Relaxed structures from a DFT study of an O vacancy near the interface of amorphous HfO2 on monolayer WS2

They can include metastable forms and reference structures, such as a clean host or a free molecule. Learned potentials proposed many of the starting structures, and made any amorphous part.

A periodic cell (H16Hf92O191S64W32), relaxed in HSE06+D3(BJ):
395
Lattice="12.6809 10.9819 0 -12.6808 10.9819 0 0 0 19.6542" pbc="T T T"
S 1.325 1.384 1.543
S -3.419 4.114 1.537
S -0.251 4.117 1.539
S -5.026 6.871 1.513
S -1.837 6.858 1.504
S 1.333 6.868 1.524
S 7.656 6.878 1.514
S -9.764 9.633 1.531
S -6.614 9.628 1.538
S -3.428 9.637 1.526
S -0.241 9.627 1.496
S 2.922 9.633 1.528
S 6.073 9.633 1.549
S 9.253 9.646 1.544
S -8.2 12.369 1.536
S -5.029 12.368 1.514
S -1.837 12.374 1.537
S 1.33 12.368 1.532
S 4.488 12.371 1.542
S 7.658 12.367 1.533
S -6.613 15.109 1.524
S -3.42 15.101 1.525
S -0.248 15.104 1.529
S 6.071 15.107 1.533
S -1.838 17.848 1.508
S 1.334 17.855 1.527
S -0.244 20.615 1.512
S 2.903 4.124 1.555
S 4.477 6.891 1.552
S 10.844 12.373 1.561
S 2.908 15.108 1.558
S 4.475 17.872 1.555
W -1.826 8.698 3.039
W -0.253 0.46 3.093
W -1.837 3.223 3.103
W 1.325 3.208 3.107
W -6.604 5.963 3.077
W -3.435 5.962 3.06
W -0.253 5.958 3.074
W 2.909 5.96 3.093
W 6.078 5.962 3.073
W -8.188 8.715 3.095
W -5.026 8.701 3.061
W 1.331 8.704 3.063
W 4.493 8.714 3.095
W 7.656 8.702 3.074
W -0.254 11.44 3.072
W -9.776 11.454 3.097
W -6.607 11.454 3.081
W -3.441 11.46 3.066
W 2.904 11.455 3.093
W 6.074 11.456 3.095
W 9.242 11.463 3.092
W -8.185 14.196 3.091
W -5.02 14.199 3.063
W -1.838 14.204 3.086
W 1.323 14.19 3.1
W 4.496 14.197 3.097
W 7.661 14.2 3.078
W -3.435 16.943 3.058
W -0.254 16.94 3.071
W 2.908 16.943 3.098
W -1.827 19.682 3.053
W 1.33 19.686 3.071
S 1.315 1.371 4.645
S -3.438 4.147 4.631
S -0.254 4.147 4.648
S -5.014 6.882 4.616
S -1.854 6.879 4.597
S 1.327 6.881 4.63
S 4.504 6.876 4.636
S 7.667 6.873 4.618
S -9.778 9.617 4.639
S -6.591 9.622 4.638
S -3.422 9.598 4.572
S -0.252 9.599 4.597
S 2.899 9.618 4.637
S 6.085 9.62 4.647
S 9.259 9.594 4.59
S 1.305 12.35 4.632
S -8.183 12.366 4.643
S -5.023 12.375 4.623
S -1.859 12.356 4.621
S 4.489 12.367 4.649
S 7.654 12.378 4.643
S 10.83 12.362 4.65
S -6.591 15.118 4.623
S -3.437 15.12 4.62
S -0.259 15.126 4.636
S 6.086 15.123 4.632
S -1.855 17.853 4.599
S 1.324 17.86 4.634
S 4.503 17.862 4.64
S -0.251 20.578 4.613
S 2.922 4.131 4.651
S 2.916 15.113 4.652
H -3.697 10.109 6.686
H 9.068 10.103 6.706
H -1.392 7.334 7.003
H -1.41 18.344 7.002
H -3.564 3.377 7.153
O -10.155 12.898 7.225
O 2.436 12.927 7.206
H -3.658 14.374 7.164
O -0.785 10.604 7.3
O -0.617 13.516 7.338
O -0.523 7.432 7.401
O 11.956 10.641 7.361
O -3.541 10.775 7.358
O 9.2 10.764 7.39
O -0.539 18.433 7.397
O -0.506 2.5 7.522
H -6.346 16.381 7.454
H 6.317 16.39 7.461
O -5.956 6.279 7.574
O 6.713 6.284 7.574
O 3.634 6.628 7.596
Hf -1.944 12.132 7.558
Hf 10.772 12.169 7.612
O 1.577 15.698 7.621
O 3.631 17.589 7.608
O 1.649 4.678 7.665
O -8.326 9.679 7.671
O 4.288 9.753 7.849
O -7.324 14.849 7.78
O 5.322 14.841 7.772
O -3.73 13.792 7.933
O 9.055 13.775 7.921
O -10.759 9.684 7.999
O 1.89 9.712 8.001
Hf -9.526 11.331 8.248
Hf 3.592 15.713 8.23
Hf 3.654 4.762 8.274
Hf 3.064 11.444 8.331
O -7.52 12.04 8.253
O 5.133 12.039 8.272
Hf 1.052 13.787 8.335
Hf 1.216 2.767 8.427
O -1.645 4.955 8.367
Hf -0.051 9.219 8.445
O -1.632 15.917 8.4
O -5.173 8.99 8.496
O 7.553 8.973 8.495
Hf -0.022 20.196 8.459
Hf 0.136 5.742 8.596
Hf 0.121 16.766 8.593
Hf -9.376 8.185 8.696
Hf 3.248 8.178 8.675
Hf -6.088 13.548 8.68
Hf 6.536 13.545 8.681
Hf -6.791 10.214 8.89
Hf 5.958 10.192 8.862
O 1.305 7.443 9.099
O 1.311 18.441 9.102
Hf 7.197 7.044 9.276
Hf -5.499 7.086 9.261
O -5.203 11.668 9.262
O 7.472 11.654 9.26
O 1.033 12.063 9.319
O -3.601 6.39 9.43
O -2.01 8.829 9.407
Hf 9.09 10.044 9.429
Hf -3.63 10.06 9.413
O -3.58 17.38 9.437
O -1.991 19.802 9.429
O -2.231 11.688 9.452
O 10.473 11.677 9.498
O -11.231 12.012 9.466
O 2.992 14.141 9.525
O 3.068 3.235 9.588
Hf -3.079 4.386 9.605
O -7.42 7.995 9.629
O 5.287 8.054 9.599
O -5.216 15.347 9.58
O 7.483 15.277 9.559
Hf -3.089 15.354 9.635
O 0.661 4.199 9.998
O 0.703 15.207 10.007
O 3.652 5.61 10.146
O 3.617 16.527 10.103
O 3.145 11.12 10.334
O -0.517 6.499 10.433
O 0.447 9.636 10.392
O -0.527 17.49 10.442
O 0.457 20.636 10.406
O -6.738 13.502 10.541
O 5.901 13.508 10.548
O -1.587 3.175 10.617
O -1.552 14.168 10.594
O 3.059 8.268 10.815
O -4.237 8.521 10.843
O 5.779 10.536 10.793
Hf -2.491 7.335 10.928
O 8.435 8.522 10.865
O -6.653 10.404 10.875
O 3.062 19.146 10.86
O -4.121 13.634 11.04
Hf -2.487 18.313 10.957
O -6.152 6.183 11.064
O 6.499 6.214 11.093
O 8.513 13.602 11.086
Hf 0.881 7.851 11.211
Hf 1.144 11.457 11.209
Hf 0.896 18.819 11.202
Hf 4.618 6.932 11.35
O -3.805 10.923 11.322
O 8.831 10.916 11.334
Hf -11.599 11.457 11.319
Hf -2.382 12.542 11.331
Hf 2.768 14.984 11.343
Hf 2.853 4.038 11.419
O -2.449 5.323 11.393
Hf 10.242 12.552 11.361
O -2.452 16.301 11.411
Hf 4.612 17.759 11.383
Hf -5.587 12.046 11.469
Hf 7.046 12.037 11.463
Hf -5.865 15.137 11.568
Hf 6.823 15.132 11.553
Hf -0.519 4.666 11.66
Hf -8.522 10.028 11.678
Hf -0.519 15.653 11.661
Hf 4.02 10.158 11.867
O 1.471 5.525 11.977
O 1.47 16.534 11.969
O 1.768 2.298 12.101
O -1.053 8.204 12.126
O 1.744 13.271 12.083
O -1.055 19.202 12.136
O -0.689 0.746 12.237
O 4.832 4.333 12.242
O -0.659 11.725 12.211
O 4.819 15.43 12.19
O -10.443 10.305 12.41
O -7.405 8.493 12.46
O 5.237 8.585 12.505
O 2.084 10.261 12.535
Hf -4.437 9.307 12.752
Hf 8.246 9.298 12.78
O -7.987 11.541 12.837
O -3.427 7.401 12.998
O 4.574 11.604 13.025
O -3.417 18.385 13.013
O -4.524 4.688 13.056
O 1.496 7.909 13.076
O 6.799 13.444 13.064
O -5.857 13.458 13.051
O -4.518 15.676 13.056
O 1.498 18.924 13.063
O 3.748 6.567 13.204
O 7.142 10.894 13.224
O -5.434 10.937 13.273
O -2.876 12.697 13.309
O 9.792 12.684 13.343
O 3.739 17.554 13.271
O -0.384 3.595 13.388
O -0.382 14.58 13.378
O -2.728 9.819 13.512
O 9.942 9.828 13.542
O 2.746 15.028 13.615
O 2.743 4.063 13.655
O -0.497 6.163 13.707
O -0.496 17.148 13.687
Hf 1.759 6.097 14.025
Hf 1.76 17.08 14.021
Hf -1.649 7.96 14.055
Hf -1.522 11.346 14.148
Hf 1.319 13.59 14.145
Hf -1.625 18.941 14.069
Hf 1.312 2.626 14.153
O -6.673 5.988 14.223
O 6.011 5.978 14.219
Hf 11.149 11.344 14.191
Hf -4.161 14.012 14.29
Hf 8.517 14.023 14.301
Hf 4.607 4.509 14.427
Hf -4.63 6.303 14.414
Hf -7.623 7.81 14.357
Hf 5.03 7.78 14.364
O -5.485 8.336 14.414
O 7.186 8.331 14.422
Hf 1.594 9.467 14.416
Hf -6.825 11.88 14.397
Hf 4.587 15.509 14.421
Hf -4.628 17.281 14.419
Hf 1.637 20.464 14.376
O -0.441 9.598 14.546
Hf 5.876 11.9 14.464
O -0.412 20.592 14.526
O -10.978 11.547 14.632
O 1.707 11.539 14.693
O -9.12 9.111 14.861
O 3.547 9.104 14.868
O -7.941 13.497 15.083
O 4.764 13.531 15.114
Hf -1.129 4.805 15.222
O -2.682 6.215 15.158
Hf -1.127 15.779 15.196
O -2.682 17.189 15.159
O 0.925 4.565 15.348
O -0.247 12.757 15.349
O 0.926 15.544 15.326
O -0.247 1.759 15.364
O 1.331 7.548 15.418
O 1.361 18.546 15.393
O -2.504 3.292 15.477
O -4.856 4.559 15.534
O 3.4 5.807 15.508
O -5.202 12.801 15.53
O -2.506 14.273 15.467
O -4.853 15.537 15.532
O 3.359 16.725 15.54
O -6.985 10.292 15.629
O 7.51 12.792 15.55
O 5.698 10.303 15.674
O -2.509 11.539 15.82
O -2.732 8.734 15.9
O 9.971 8.734 15.914
O 10.16 11.535 15.854
O 2.253 2.605 16.107
O 2.265 13.599 16.11
O -7.447 7.814 16.393
O 5.23 7.813 16.397
O -0.703 6.512 16.512
O -4.838 6.963 16.502
O 7.845 6.964 16.508
O -0.688 17.527 16.452
Hf -5.616 8.927 16.598
Hf 7.052 8.919 16.612
O -11.034 9.693 16.634
O -7.398 15.486 16.588
O 5.285 15.509 16.612
O 1.64 9.689 16.674
Hf -11.401 11.719 16.711
Hf 1.285 11.726 16.731
Hf -8.796 9.518 16.865
Hf 3.878 9.521 16.875
Hf -1.462 13.086 17.039
Hf -1.462 2.091 17.062
Hf -2.513 7.144 17.14
Hf -8.443 13.462 17.072
Hf 4.234 13.479 17.09
Hf -2.497 18.113 17.137
O -0.852 4.067 17.191
O -4.611 10.544 17.172
O 8.07 10.528 17.205
O -0.855 15.075 17.169
Hf 1.225 3.987 17.313
Hf -5.484 5.09 17.347
Hf 0.823 7.73 17.288
O -9.343 11.532 17.281
O 3.342 11.538 17.302
Hf 1.226 14.985 17.297
Hf -5.484 16.066 17.341
Hf 0.833 18.72 17.266
Hf -2.424 10.207 17.366
Hf 10.259 10.19 17.398
O -0.618 11.136 17.42
O 12.068 11.117 17.423
Hf 3.791 5.989 17.466
Hf -4.945 12.56 17.488
Hf 7.746 12.554 17.516
Hf 3.794 16.968 17.477
O 3.049 7.917 17.826
O 3.05 18.907 17.82
O 1.636 5.919 17.888
O -6.889 12.562 17.904
O 5.798 12.576 17.908
O 1.626 16.914 17.884
O 0.564 2.208 18.023
O -1.069 8.487 17.957
O 0.554 13.217 18.016
O -1.05 19.449 17.968
O 3.25 3.993 18.052
O -7.043 9.511 18.139
O 3.244 14.985 18.074
O 5.63 9.479 18.163
O -2.948 12.283 18.19
O 9.742 12.269 18.223
O -4.876 14.433 18.155
O 7.824 14.434 18.151
O -3.515 16.651 18.24
O -3.521 5.683 18.252
O -3.708 8.546 18.284
O 9.004 8.527 18.305
O -7.018 6.079 18.549
O 5.655 6.066 18.537
H -6.869 10.403 18.468
H 5.814 10.357 18.517
H -3.147 15.865 18.648
H -3.148 4.897 18.657
H -6.854 6.833 19.118
H 5.816 6.824 19.103
H -3.815 8.429 19.228
H 8.907 8.38 19.246
